Relaxed structures: Fm-3m PbF2(111) on Fm-3m Rb2PtCl6(111)

3 cells of PbF2(111) on 1 of Rb2PtCl6(111), with [11-2] along [10-1]; the film is strained by −3.6% and −3.6% in the plane and +4.4% along its normal. The learned potential PET-MAD placed the film on the substrate, for up to three pairs of terminations. DFT then relaxed up to 6 Å on each side of the interface, with the rest of the substrate held and the rest of the film rigid, and the same atoms of each slab alone.

The interface (24 Cl, 36 F, 18 Pb, 4 Pt and 8 Rb atoms), relaxed in r2SCAN+rVV10:
90
Lattice="6.9548 0 0 -3.4774 6.0231 0 0 0 56" pbc="T T F"
Cl 1.659 0.958 7.104
Cl 5.301 0.956 7.104
Cl 3.479 4.114 7.101
Rb 0.005 4.013 7.206
Pt 0.004 0.002 8.444
Cl 0.001 1.897 9.815
Cl -1.833 5.077 9.814
Cl 1.839 5.073 9.812
Rb 3.481 2.01 9.913
Rb 0 0 12.755
Cl 3.477 0.103 12.828
Cl 1.828 2.96 12.828
Cl 5.127 2.96 12.828
Pt 3.477 2.008 14.175
Cl 1.828 1.055 15.521
Cl 5.127 1.055 15.521
Cl 3.477 3.913 15.521
Rb 0 4.015 15.594
Rb 3.477 2.008 18.433
Cl 0 2.111 18.506
Cl -1.65 4.968 18.506
Cl 1.65 4.968 18.506
Pt 0 4.015 19.853
Cl -1.65 3.063 21.2
Cl 1.65 3.063 21.2
Cl 0 5.92 21.2
Rb 0 0 21.273
Rb -0.004 4.016 24.136
Cl 1.623 0.944 24.191
Cl 5.318 0.939 24.188
Cl 3.476 4.142 24.19
Pt 6.949 0.001 25.579
Rb 3.472 2.009 26.674
Cl -0.008 1.916 26.911
Cl -1.826 5.068 26.913
Cl 1.812 5.066 26.91
F 3.46 2.011 29.331
F -0.017 4.019 29.419
F 6.937 0.003 29.627
Pb -1.153 2.016 30.281
Pb 2.285 4.035 30.28
Pb -1.184 6.004 30.28
F 1.131 2.018 31.26
F 4.631 4.024 31.26
F 1.141 6.014 31.26
F 2.3 0.004 32.806
F 5.778 2.008 32.805
F 2.303 4.019 32.806
Pb 4.62 0.003 33.793
Pb 1.142 2.01 33.793
Pb 4.619 4.019 33.792
F 6.937 0.003 34.733
F 3.46 2.01 34.733
F -0.017 4.018 34.733
F 4.62 0.003 36.404
F 1.142 2.011 36.404
F 4.62 4.019 36.404
Pb 6.939 0.003 37.347
Pb 3.462 2.01 37.347
Pb -0.016 4.018 37.347
F 2.301 0.003 38.285
F 5.778 2.01 38.285
F 2.301 4.018 38.285
F 6.938 0.003 39.956
F 3.46 2.011 39.956
F -0.017 4.019 39.956
Pb 2.303 0.003 40.899
Pb 5.78 2.01 40.899
Pb 2.303 4.018 40.899
F 4.619 0.003 41.837
F 1.142 2.01 41.837
F 4.619 4.018 41.837
F 2.301 0.003 43.508
F 5.779 2.011 43.508
F 2.301 4.019 43.508
Pb 4.619 0.005 44.47
Pb 1.141 2.013 44.47
Pb 4.619 4.021 44.47
F 6.94 0.006 45.451
F 3.463 2.014 45.451
F -0.015 4.022 45.451
F 4.621 0.007 47.01
F 1.144 2.014 47.01
F 4.621 4.022 47.01
Pb 6.937 0.002 48.009
Pb 3.459 2.009 48.009
Pb -0.018 4.017 48.009
F 2.3 0 48.85
F 5.777 2.007 48.85
F 2.3 4.015 48.85

The strained slab of Fm-3m PbF2(111) alone (36 F and 18 Pb atoms), relaxed in r2SCAN+rVV10:
54
Lattice="6.9548 0 0 -3.4774 6.0231 0 0 0 33.6" pbc="T T F"
F 6.939 0.003 7.109
F 3.461 2.01 7.107
F -0.016 4.019 7.108
Pb 2.301 0.002 7.948
Pb 5.779 2.01 7.946
Pb 2.301 4.017 7.946
F 4.619 0.002 8.933
F 1.142 2.011 8.933
F 4.62 4.018 8.932
F 2.303 0.002 10.474
F 5.779 2.01 10.472
F 2.302 4.017 10.472
Pb 4.62 0.002 11.464
Pb 1.141 2.01 11.464
Pb 4.62 4.017 11.463
F 6.938 0.002 12.411
F 3.46 2.01 12.411
F -0.017 4.017 12.411
F 4.62 0.002 14.082
F 1.142 2.01 14.082
F 4.62 4.018 14.082
Pb 6.939 0.002 15.024
Pb 3.462 2.009 15.024
Pb -0.016 4.017 15.024
F 2.301 0.002 15.963
F 5.779 2.01 15.963
F 2.301 4.017 15.963
F 6.938 0.002 17.634
F 3.461 2.01 17.634
F -0.017 4.018 17.634
Pb 2.303 0.002 18.577
Pb 5.78 2.009 18.577
Pb 2.303 4.017 18.577
F 4.619 0.002 19.515
F 1.142 2.01 19.515
F 4.619 4.017 19.515
F 2.302 0.002 21.186
F 5.779 2.01 21.186
F 2.302 4.018 21.186
Pb 4.619 0.004 22.148
Pb 1.142 2.012 22.148
Pb 4.619 4.02 22.148
F 6.941 0.005 23.129
F 3.463 2.013 23.129
F -0.014 4.021 23.129
F 4.621 0.006 24.688
F 1.144 2.013 24.688
F 4.621 4.021 24.688
Pb 6.937 0.001 25.687
Pb 3.459 2.008 25.687
Pb -0.018 4.016 25.687
F 5.778 2.006 26.528
F 2.3 4.014 26.528
F -1.177 6.022 26.528
